Relaxed surfaces of Sr2Zr5N8 (Cm)

Miller indices refer to the conventional cell with roughly a = 15.0 Å, b = 3.3 Å, c = 11.3 Å, beta = 128.3°. A slab's termination, or an adsorbate's site, needn't be the most stable one. Unless it was free, the lattice is the bulk crystal's, which may come from another functional.

A (20-1) slab (16 N, 4 Sr and 10 Zr atoms), relaxed in r2SCAN with the first 12 atoms held:
30
Lattice="3.3149 0 0 1.6575 8.8798 0 0 0 28.4988" pbc="T T F"
Zr 3.315 8.452 11.437
N 3.315 0.901 11.673
Sr 1.657 2.642 12.742
N 3.315 4.692 12.756
Zr 1.657 6.255 13.27
N 3.315 7.56 13.334
N 1.657 3.042 15.165
Zr 3.315 4.347 15.413
N 1.657 5.9 15.44
Sr 3.315 7.884 15.801
N 3.315 0.789 16.808
Zr 1.657 2.09 17.053
N 3.315 2.717 7.745
Zr 1.658 3.954 8.049
Sr 1.657 7.392 8.408
N 3.315 5.506 8.452
N 1.657 0.327 9.323
Zr 3.315 1.679 9.555
N 1.658 3.518 10.119
Zr 3.315 5.118 10.597
N 1.657 6.638 10.975
N 3.315 4.001 17.582
Zr 1.657 5.473 18.019
N 3.315 7.072 18.425
Zr 3.315 0.031 18.946
N 1.657 1.38 19.194
Sr 3.315 3.18 20.1
N 1.657 5.094 20.067
Zr 3.315 6.671 20.507
N 1.658 7.891 20.787

A (010) slab (56 N, 14 Sr and 35 Zr atoms), relaxed in r2SCAN:
105
Lattice="11.296 0 0 2.0329 11.7364 0 0 0 25.3448" pbc="T T F"
Sr 4.105 5.838 7.469
Sr 9.055 5.845 7.509
N 9.177 2.153 7.705
N 5.546 3.91 7.699
N 7.717 7.881 7.699
N 4.028 9.597 7.689
N 3.322 1.769 7.752
Zr 1.672 3.003 7.85
N 9.369 10.466 7.817
Zr 11.585 8.553 7.898
Zr 7.806 11.608 7.894
Zr 7.328 2.933 8.028
N 11.312 4.513 7.996
N 1.835 7.262 7.997
Zr 5.866 8.796 7.991
Sr 4.32 11.731 9.125
Sr 8.955 0.064 9.175
N 6.373 1.352 9.242
Zr 4.475 2.813 9.153
Zr 10.174 3.057 9.234
N 2.709 4.309 9.188
N 10.451 7.479 9.229
Zr 3.051 8.719 9.232
Zr 8.668 8.902 9.219
N 6.789 10.369 9.237
N 0.804 2.025 9.332
Zr 12.273 5.745 9.296
N 12.326 9.663 9.305
N 8.222 4.153 9.419
N 4.987 7.619 9.397
N 3.479 1.607 10.989
N 9.366 2.005 11.031
Zr 1.774 2.909 11.036
N 5.452 3.68 11.016
Sr 4.224 5.743 10.96
Sr 9.063 5.996 10.993
N 7.769 8.083 10.994
N 3.841 9.755 11.008
N 9.416 10.445 11.02
Zr 7.431 3.078 11.093
N 11.377 4.595 11.086
N 1.857 7.214 11.116
Zr 11.571 8.58 11.077
Zr 5.784 8.74 11.085
Zr 7.783 11.671 11.081
Sr 8.938 0.037 12.672
N 6.384 1.304 12.672
N 0.841 2.03 12.672
Zr 4.568 2.723 12.672
Zr 10.257 3.023 12.672
N 8.263 4.146 12.672
N 2.734 4.293 12.672
Zr 1.1 5.692 12.672
N 10.38 7.598 12.672
N 4.975 7.656 12.672
Zr 2.992 8.728 12.672
Zr 8.676 9.002 12.672
N 12.347 9.659 12.672
N 6.799 10.44 12.672
Sr 4.366 11.716 12.672
N 1.857 7.214 14.229
N 9.366 2.005 14.314
Zr 1.774 2.909 14.308
Zr 7.431 3.078 14.252
N 5.452 3.68 14.329
N 11.377 4.595 14.258
Zr 11.571 8.58 14.267
Zr 5.784 8.74 14.26
N 3.841 9.755 14.337
N 9.416 10.445 14.325
Zr 7.783 11.671 14.264
N 3.479 1.607 14.356
Sr 4.224 5.743 14.385
Sr 9.063 5.996 14.351
N 7.769 8.083 14.351
N 8.222 4.153 15.926
N 4.987 7.619 15.948
N 0.804 2.025 16.013
Zr 12.273 5.745 16.049
N 12.326 9.663 16.04
N 6.373 1.352 16.103
Zr 10.174 3.057 16.111
N 10.451 7.479 16.116
Zr 3.051 8.719 16.113
Zr 8.668 8.902 16.126
N 6.789 10.369 16.108
Sr 8.955 0.064 16.169
Zr 4.475 2.813 16.191
N 2.709 4.309 16.157
Sr 4.32 11.731 16.22
Zr 7.328 2.933 17.317
N 11.312 4.513 17.349
N 1.835 7.262 17.348
Zr 11.585 8.553 17.446
Zr 5.866 8.796 17.354
Zr 1.672 3.003 17.495
N 9.369 10.466 17.528
Zr 7.806 11.608 17.451
N 3.322 1.769 17.592
N 9.177 2.153 17.64
N 5.546 3.91 17.646
N 7.717 7.881 17.646
N 4.028 9.597 17.655
Sr 9.055 5.845 17.836
Sr 4.105 5.838 17.876

A (112) slab (40 N, 10 Sr and 25 Zr atoms), relaxed in r2SCAN with the first 15 atoms held:
75
Lattice="7.6573 0 0 -2.2599 11.9341 0 0 0 25.7945" pbc="T T F"
N 3.371 11.127 12.509
N 2.228 8.108 12.603
Sr 3.72 5.944 12.713
N 2.871 0.533 12.763
Zr 5.142 1.223 12.82
N 7.239 1.884 12.85
Zr 2.217 2.693 12.907
N 4.2 3.358 12.9
Zr 0.236 7.145 12.876
Zr 1.569 10.122 12.877
Zr 6.772 4.102 12.998
N 1.184 4.76 13.022
Sr -1.864 11.345 13.036
N -0.429 9.138 13.167
N 6.103 6.097 13.285
N 4.701 6.934 7.57
Sr 5.052 1.473 7.744
Sr -0.444 6.932 7.839
N 3.605 3.68 7.955
Zr 3.117 5.758 8.137
Zr 4.293 8.863 8.069
N -1.168 9.624 8.073
N 3.276 10.891 8.113
N 1.977 8.169 8.245
Zr 1.758 2.877 8.333
Zr 1.284 10.143 8.312
N 2.596 0.44 8.399
N -0.154 1.76 8.398
N 1.036 4.831 8.392
Zr -1.636 11.696 8.358
N 4.139 8.956 10.121
N 2.995 5.916 10.224
Sr 4.462 3.773 10.315
Zr 2.288 7.914 10.431
N 1.36 10.299 10.416
Zr 3.579 10.967 10.412
N -1.919 11.678 10.413
Zr 2.948 0.556 10.51
N 4.994 1.208 10.483
Zr -0.3 1.952 10.535
Zr 0.923 5.02 10.457
N 1.887 2.631 10.56
Sr -1.138 9.084 10.629
N 0.284 6.973 10.761
N 6.82 3.942 10.904
N 4.936 1.39 14.913
N 1.542 10.281 15.027
Sr 3.035 8.218 15.106
N 2.222 2.69 15.241
Zr 3.166 0.303 15.332
Zr 4.395 3.373 15.285
N 6.774 4.117 15.313
Zr 1.182 4.796 15.331
Zr -0.435 9.34 15.333
Sr 7.309 1.57 15.433
N 3.779 5.576 15.371
Zr 5.929 6.278 15.377
N 0.518 6.931 15.383
N -1.163 11.335 15.557
N 5.404 8.302 15.676
N 3.005 0.494 17.405
N 4.191 3.529 17.368
N 1.438 4.909 17.423
Zr 3.658 5.612 17.443
Zr 2.301 2.468 17.46
Zr 0.815 7.101 17.469
N 2.758 7.633 17.635
N -0.209 9.011 17.583
Zr -1.339 11.544 17.639
N 5.711 6.237 17.683
Zr 5.387 8.439 17.72
N 0.437 1.651 17.823
Sr 2.266 10.331 17.923
Sr 6.671 3.845 18.044
N 4.74 10.321 18.19

A (30-2) slab (40 N, 10 Sr and 25 Zr atoms), relaxed in r2SCAN with the first 15 atoms held:
75
Lattice="3.3149 0 0 0 28.0527 0 0 0 25.6616" pbc="T T F"
Sr 0 18.157 12.426
N 1.657 8.628 12.497
N 1.657 16.148 12.606
N 1.657 1.767 12.668
N 1.657 5.71 12.703
Zr 0 0.424 12.794
Zr 0 7.353 12.783
Zr 0 21.464 12.812
N 1.657 23.428 12.791
N 1.657 26.557 12.789
N 1.657 20.145 12.922
Zr 0 14.644 12.993
Zr 0 25.031 12.982
N 1.657 13.32 13.102
Sr 0 3.73 13.236
Sr 0 7.208 7.774
N 1.657 18.575 7.813
N 1.657 25.511 7.756
N 1.657 9.264 8.13
Zr 0 17.4 8.058
Zr 0 24.338 8.085
N 1.657 15.403 8.211
Zr 0 3.767 8.331
N 1.657 5.435 8.329
Zr 0 10.671 8.298
N 1.657 12.34 8.303
N 1.657 2.555 8.4
Sr 0 20.804 8.438
N 1.657 22.737 8.373
Zr 0 13.965 8.458
Sr 1.657 26.643 9.959
N 0 17.172 10.114
N 0 10.317 10.292
N 0 24.654 10.259
Zr 1.657 1.929 10.425
Zr 1.657 8.861 10.41
Zr 1.657 15.905 10.415
N 0 0.658 10.52
N 0 3.998 10.464
Zr 1.657 5.493 10.465
N 0 7.221 10.45
N 0 14.228 10.51
Zr 1.657 23.097 10.519
N 0 21.728 10.781
Sr 1.657 12.214 10.984
Sr 1.657 9.771 14.607
N 0 0.219 14.86
N 0 7.681 15.058
N 0 21.22 15.108
Zr 1.657 26.968 15.149
Zr 1.657 5.999 15.223
Zr 1.657 13.055 15.197
N 0 14.744 15.19
N 0 17.924 15.189
Zr 1.657 19.961 15.168
N 0 25.283 15.156
N 0 11.591 15.322
Zr 1.657 16.409 15.286
N 0 4.745 15.494
Sr 1.657 23.256 15.626
Zr 0 7.991 17.121
Sr 0 1.076 17.237
N 1.657 19.379 17.242
N 1.657 27.233 17.223
N 1.657 6.514 17.343
N 1.657 9.57 17.291
Zr 0 11.248 17.304
N 1.657 16.485 17.321
Zr 0 18.196 17.322
N 1.657 12.677 17.493
Zr 0 25.556 17.503
Zr 0 4.521 17.558
N 1.657 24.413 17.73
N 1.657 3.364 17.83
Sr 0 14.667 17.885
